Relaxed structures from a DFT study of a free-standing (110) film of 6 cation layers cut from tetragonal (P42/nmc) Hf0.5Zr0.5O2; indexed on a 3.6 × 3.6 × 5.2 Å cell, Hf and Zr in alternate planes, in-plane lattice relaxed, with areas as cut, bare

They can include metastable forms, forms that only their symmetry keeps from distorting, and reference structures, such as a clean host or a free molecule. Many lattices were held, and may come from another functional. Learned potentials proposed many of the starting structures, and made any amorphous part.

A film (6 Hf, 24 O and 6 Zr atoms), relaxed in r2SCAN+rVV10 with the lattice free:
36
Lattice="5.0208 -0.0017 0 -0.0018 5.0652 0 0 0 28.9" pbc="T T F"
O 1.242 1.297 7.018
O 3.776 3.766 7.019
Zr 2.51 -0.001 7.91
Hf -0.001 2.533 8.049
O 3.763 1.191 8.961
O 1.256 3.872 8.96
O 1.208 1.37 9.579
O 3.812 3.692 9.581
Hf 2.511 2.529 10.594
Zr 0 5.064 10.602
O 3.81 1.432 11.715
O 1.214 3.631 11.714
O 1.243 1.079 12.038
O 3.783 3.984 12.04
Hf 0.002 2.532 13.123
Zr 2.511 5.064 13.216
O 1.255 1.525 14.449
O 3.766 1.081 14.452
O 3.769 3.537 14.45
O 1.258 3.98 14.451
Zr 0.001 5.064 15.683
Hf 2.512 2.53 15.777
O 1.277 1.076 16.859
O 3.749 3.983 16.861
O 3.728 1.43 17.186
O 1.297 3.629 17.185
Hf 0.001 2.532 18.309
Zr 2.511 5.063 18.297
O 1.3 1.365 19.319
O 3.719 3.692 19.321
O 3.765 1.189 19.941
O 1.253 3.868 19.94
Hf 2.508 2.528 20.851
Zr 5.018 5.059 20.987
O 1.266 1.293 21.881
O 3.751 3.763 21.882
